Relaxed structures: R3m NiS(10-11) on P42/mnm TaO2(100)

1 cell of NiS(10-11) on 2 of TaO2(100), with [01-1-1] along [001]; the film is strained by +4.4% and −2.4% in the plane and −0.6% along its normal. The learned potential PET-MAD placed the film on the substrate, for up to three pairs of terminations. DFT then relaxed up to 6 Å on each side of the interface, with the rest of the substrate held and the rest of the film rigid, and the same atoms of each slab alone.

The interface (12 Ni, 20 O, 12 S and 10 Ta atoms), relaxed in r2SCAN+rVV10:
54
Lattice="-5.7068 0 0 -2.8534 -4.948 0 0 0 38.4" pbc="T T F"
O -7.13 -4.563 7.368
O -4.277 -4.563 7.368
Ta -5.702 -0.053 8.604
Ta -2.848 -0.053 8.604
O -4.277 -1.332 9.297
O -1.424 -1.332 9.297
O -5.711 -3.665 9.954
O -2.858 -3.665 9.954
Ta -7.134 -2.494 10.98
Ta -4.281 -2.494 10.98
O -5.711 -1.332 11.95
O -2.858 -1.332 11.95
O -7.136 -3.845 12.401
O -4.283 -3.845 12.401
Ta -2.853 0 13.446
Ta 0 0 13.446
O -4.276 -1.121 14.39
O -1.435 -1.12 14.388
O -5.71 -3.558 14.742
O -2.857 -3.581 14.919
Ta -6.988 -2.454 15.943
Ta -4.431 -2.459 15.95
O -2.858 -1.198 16.629
O -5.71 -1.205 16.906
O -7.298 -3.557 17.616
O -4.117 -3.577 17.614
Ta -5.719 -4.74 17.821
Ta -2.836 -4.601 18.873
O -4.111 -0.62 19.099
O -1.606 -0.626 19.113
S -2.788 -3.007 20.598
Ni -1.605 -1.149 21.005
Ni -8.092 -4.854 21.793
Ni -4.587 -3.56 21.876
S -5.877 -1.868 22.425
S -3.086 -0.193 22.383
S -3.189 -3.776 23.573
Ni -2.118 -1.883 23.857
Ni -5.091 -4.454 24.589
Ni -5.717 -0.79 24.625
S -6.414 -2.731 25.39
S -3.581 -1.057 25.385
S -3.757 -4.662 26.39
Ni -2.664 -2.779 26.686
Ni -6.281 -1.721 27.553
Ni -2.799 -0.436 27.552
S -7.054 -3.681 28.242
S -4.104 -2.086 28.246
S -1.401 -0.587 29.408
Ni -3.151 -3.626 29.743
Ni -6.576 -2.626 30.149
Ni -3.428 -1.147 30.151
S -7.235 -4.392 31.128
S -4.628 -2.602 31.128

The strained slab of R3m NiS(10-11) alone (12 Ni and 12 S atoms), relaxed in r2SCAN+rVV10:
24
Lattice="-5.7068 0 0 -2.8534 -4.948 0 0 0 24" pbc="T T F"
S -2.859 -3.073 6.766
Ni -1.846 -1.315 7.427
Ni -8.16 -4.82 7.981
Ni -4.574 -3.593 7.985
S -5.853 -1.899 8.479
S -3.203 -0.13 8.467
S -3.242 -3.743 9.721
Ni -2.139 -1.848 9.99
Ni -5.101 -4.401 10.76
Ni -5.729 -0.74 10.759
S -6.425 -2.685 11.508
S -3.58 -1.033 11.502
S -3.747 -4.621 12.522
Ni -2.655 -2.738 12.819
Ni -6.271 -1.68 13.686
Ni -2.789 -0.395 13.685
S -7.045 -3.64 14.375
S -4.095 -2.045 14.379
S -1.391 -0.546 15.541
Ni -3.142 -3.585 15.876
Ni -6.566 -2.585 16.282
Ni -3.419 -1.106 16.284
S -7.225 -4.351 17.261
S -4.618 -2.561 17.261
